Relaxed structures: P-6m2 LiPd(10-11) on I41/amd Sn(101)

9 cells of LiPd(10-11) on 6 of Sn(101), with [10-1-2] along [13-1]; the film is strained by +0.1% and −1.8% in the plane and +0.8% along its normal. The learned potential PET-MAD placed the film on the substrate, for up to three pairs of terminations. DFT then relaxed up to 6 Å on each side of the interface, with the rest of the substrate held and the rest of the film rigid, and the same atoms of each slab alone.

The interface (54 Li, 54 Pd and 60 Sn atoms), relaxed in r2SCAN+rVV10:
168
Lattice="-3.2769 8.7727 0 -13.2709 0 0 0 0 38.4" pbc="T T F"
Sn -13.162 3.974 7.086
Sn -8.738 3.974 7.086
Sn -4.315 3.974 7.086
Sn -12.588 8.36 7.086
Sn -8.165 8.36 7.086
Sn -3.741 8.36 7.086
Sn -11.552 1.502 7.691
Sn -7.129 1.502 7.691
Sn -2.705 1.502 7.691
Sn -15.402 5.889 7.691
Sn -10.979 5.889 7.691
Sn -6.555 5.889 7.691
Sn -14.277 2.998 9.754
Sn -9.854 2.998 9.754
Sn -5.43 2.998 9.754
Sn -13.704 7.385 9.754
Sn -9.28 7.385 9.754
Sn -4.857 7.385 9.754
Sn -12.63 0.561 10.418
Sn -8.206 0.561 10.418
Sn -3.782 0.561 10.418
Sn -12.056 4.948 10.418
Sn -7.633 4.948 10.418
Sn -3.209 4.948 10.418
Sn -10.977 2.013 12.548
Sn -6.554 2.013 12.548
Sn -2.13 2.013 12.548
Sn -14.828 6.4 12.548
Sn -10.404 6.4 12.548
Sn -5.98 6.4 12.548
Sn -13.189 3.955 13.247
Sn -8.765 3.955 13.247
Sn -4.342 3.955 13.247
Sn -12.616 8.341 13.247
Sn -8.192 8.341 13.247
Sn -3.768 8.341 13.247
Sn -12.052 1.034 15.297
Sn -7.714 1.081 15.334
Sn -11.528 5.388 15.292
Sn -2.768 5.282 15.579
Sn -5.064 7.155 15.634
Sn -7.339 5.261 15.746
Sn -3.51 0.768 15.757
Sn -1.236 2.734 15.775
Sn -5.442 2.969 15.909
Sn -13.759 7.35 16.037
Sn -9.388 7.443 16.01
Sn -9.894 2.967 16.126
Sn -3.415 8.583 17.629
Sn -13.084 4.457 17.758
Sn -4.02 4.185 18.365
Sn -10.707 6.265 18.368
Sn -6.597 0.396 18.7
Sn -6.935 8.56 18.696
Sn -11.705 2.073 18.83
Sn -6.625 5.5 18.78
Sn -12.842 8.34 18.8
Sn -1.679 2.043 18.924
Sn -9.155 3.822 18.885
Sn -15.233 6.327 18.857
Li -5.83 2.46 20.389
Li -3.903 7.967 20.48
Li -8.448 1.393 20.646
Li -14.075 4.203 20.621
Li -8.881 6.213 20.618
Li -11.519 5.011 20.671
Li -11.305 0.192 20.844
Li -3.339 3.199 20.879
Pd -10.965 7.638 20.875
Pd -13.537 6.705 21.006
Li -6.419 7.11 20.998
Pd -8.41 8.747 21.004
Pd -2.514 0.807 21.131
Pd -13.203 1.826 21.099
Pd -10.501 2.745 21.107
Pd -7.895 3.849 21.15
Pd -5.343 4.825 21.065
Pd -2.83 5.713 21.226
Li -6.853 0.736 22.761
Li -4.313 1.65 22.847
Li -12.325 3.592 22.836
Li -9.751 4.623 22.813
Li -12.665 8.511 22.761
Li -1.661 2.63 22.887
Li -7.187 5.571 22.928
Li -4.615 6.552 22.9
Li -15.281 7.482 22.866
Pd -11.797 6.121 23.101
Pd -9.246 7.133 23.105
Pd -0.764 0.246 23.179
Pd -11.45 1.232 23.2
Pd -8.85 2.24 23.21
Pd -6.257 3.212 23.188
Pd -3.704 4.159 23.238
Pd -14.34 5.115 23.177
Pd -6.667 8.096 23.235
Li -5.167 0.087 24.924
Li -2.539 1.07 24.928
Li -13.222 2.033 24.927
Li -10.629 3.027 24.925
Li -8.055 3.994 24.937
Li -2.868 5.941 24.93
Li -13.541 6.918 24.904
Li -10.988 7.892 24.892
Li -5.478 4.96 24.956
Pd -12.667 4.548 25.249
Pd -10.099 5.536 25.232
Pd -9.742 0.646 25.254
Pd -7.157 1.625 25.26
Pd -4.572 2.586 25.28
Pd -1.982 3.573 25.275
Pd -7.532 6.506 25.269
Pd -4.929 7.471 25.273
Pd -15.606 8.438 25.267
Li -0.827 0.464 27.024
Li -11.513 1.438 27.024
Li -8.928 2.413 27.024
Li -6.343 3.388 27.024
Li -3.758 4.362 27.024
Li -14.444 5.337 27.024
Li -11.859 6.312 27.024
Li -9.274 7.287 27.024
Li -6.689 8.261 27.024
Pd -8.041 0.04 27.332
Pd -5.456 1.015 27.332
Pd -2.871 1.989 27.332
Pd -13.557 2.964 27.332
Pd -10.972 3.939 27.332
Pd -8.387 4.914 27.332
Pd -5.802 5.888 27.332
Pd -3.217 6.863 27.332
Pd -13.903 7.838 27.332
Li -9.793 0.78 29.125
Li -7.208 1.755 29.125
Li -4.623 2.73 29.125
Li -2.038 3.704 29.125
Li -12.724 4.679 29.125
Li -10.139 5.654 29.125
Li -7.554 6.629 29.125
Li -4.969 7.603 29.125
Li -15.655 8.578 29.125
Pd -3.752 0.398 29.391
Pd -1.167 1.373 29.391
Pd -11.853 2.348 29.391
Pd -9.268 3.322 29.391
Pd -6.683 4.297 29.391
Pd -4.098 5.272 29.391
Pd -14.783 6.247 29.391
Pd -12.198 7.221 29.391
Pd -9.613 8.196 29.391
Li -8.067 0.119 31.377
Pd -12.713 0.706 31.373
Li -5.482 1.094 31.377
Pd -10.128 1.681 31.373
Li -2.897 2.069 31.377
Pd -7.543 2.656 31.373
Li -13.583 3.044 31.377
Pd -4.958 3.631 31.373
Li -10.998 4.018 31.377
Pd -2.373 4.605 31.373
Li -8.413 4.993 31.377
Pd -13.059 5.58 31.373
Li -5.828 5.968 31.377
Pd -10.474 6.555 31.373
Li -3.243 6.943 31.377
Pd -7.889 7.53 31.373
Li -13.929 7.917 31.377
Pd -5.304 8.504 31.373

The strained slab of P-6m2 LiPd(10-11) alone (54 Li and 54 Pd atoms), relaxed in r2SCAN+rVV10:
108
Lattice="-3.2769 8.7727 0 -13.2709 0 0 0 0 24" pbc="T T F"
Li -11.089 0.339 6.575
Li -8.504 1.309 6.579
Li -5.92 2.285 6.572
Li -3.335 3.261 6.575
Li -14.021 4.237 6.578
Li -11.437 5.211 6.574
Li -8.849 6.184 6.576
Li -6.263 7.16 6.574
Li -3.678 8.136 6.577
Pd -2.458 0.879 7.202
Pd -13.144 1.855 7.203
Pd -10.559 2.829 7.203
Pd -7.974 3.802 7.202
Pd -5.389 4.777 7.202
Pd -2.805 5.753 7.203
Pd -13.491 6.729 7.203
Pd -10.905 7.701 7.203
Pd -8.319 8.676 7.202
Li -6.814 0.706 8.821
Li -4.23 1.681 8.82
Li -1.645 2.655 8.821
Li -12.331 3.63 8.822
Li -9.746 4.605 8.82
Li -7.161 5.579 8.82
Li -4.577 6.554 8.82
Li -15.262 7.529 8.822
Li -12.677 8.503 8.822
Pd -0.746 0.234 9.196
Pd -11.431 1.208 9.196
Pd -8.846 2.183 9.196
Pd -6.261 3.158 9.196
Pd -3.676 4.133 9.196
Pd -14.362 5.107 9.196
Pd -11.777 6.082 9.196
Pd -9.192 7.057 9.196
Pd -6.607 8.032 9.195
Li -5.099 0.056 10.903
Li -2.515 1.03 10.903
Li -13.201 2.005 10.903
Li -10.616 2.98 10.903
Li -8.03 3.954 10.903
Li -5.445 4.929 10.903
Li -2.86 5.904 10.903
Li -13.546 6.879 10.903
Li -10.961 7.854 10.903
Pd -9.73 0.6 11.271
Pd -7.144 1.574 11.271
Pd -4.559 2.549 11.271
Pd -1.975 3.524 11.271
Pd -12.661 4.499 11.271
Pd -10.075 5.473 11.271
Pd -7.49 6.448 11.271
Pd -4.905 7.423 11.271
Pd -15.591 8.397 11.271
Li -0.802 0.402 13.012
Li -11.488 1.376 13.012
Li -8.903 2.351 13.012
Li -6.318 3.326 13.012
Li -3.733 4.301 13.012
Li -14.419 5.275 13.012
Li -11.834 6.25 13.012
Li -9.249 7.225 13.012
Li -6.664 8.2 13.012
Pd -5.43 0.953 13.321
Pd -2.845 1.927 13.321
Pd -13.531 2.902 13.321
Pd -10.946 3.877 13.321
Pd -8.361 4.852 13.321
Pd -5.776 5.826 13.321
Pd -3.191 6.801 13.321
Pd -13.877 7.776 13.321
Pd -11.292 8.751 13.321
Li -9.768 0.718 15.113
Li -7.183 1.693 15.113
Li -4.598 2.668 15.113
Li -2.013 3.643 15.113
Li -12.699 4.617 15.113
Li -10.114 5.592 15.113
Li -7.529 6.567 15.113
Li -4.944 7.542 15.113
Li -15.63 8.516 15.113
Pd -3.726 0.336 15.379
Pd -1.141 1.311 15.379
Pd -11.827 2.286 15.379
Pd -9.242 3.26 15.379
Pd -6.657 4.235 15.379
Pd -4.072 5.21 15.379
Pd -14.758 6.185 15.379
Pd -12.173 7.16 15.379
Pd -9.588 8.134 15.379
Li -8.041 0.058 17.365
Pd -12.687 0.644 17.361
Li -5.456 1.032 17.365
Pd -10.102 1.619 17.361
Li -2.871 2.007 17.365
Pd -7.517 2.594 17.361
Li -13.557 2.982 17.365
Pd -4.932 3.569 17.361
Li -10.972 3.956 17.365
Pd -2.347 4.543 17.361
Li -8.387 4.931 17.365
Pd -13.033 5.518 17.361
Li -5.802 5.906 17.365
Pd -10.448 6.493 17.361
Li -3.217 6.881 17.365
Pd -7.863 7.468 17.361
Li -13.903 7.855 17.365
Pd -5.278 8.442 17.361
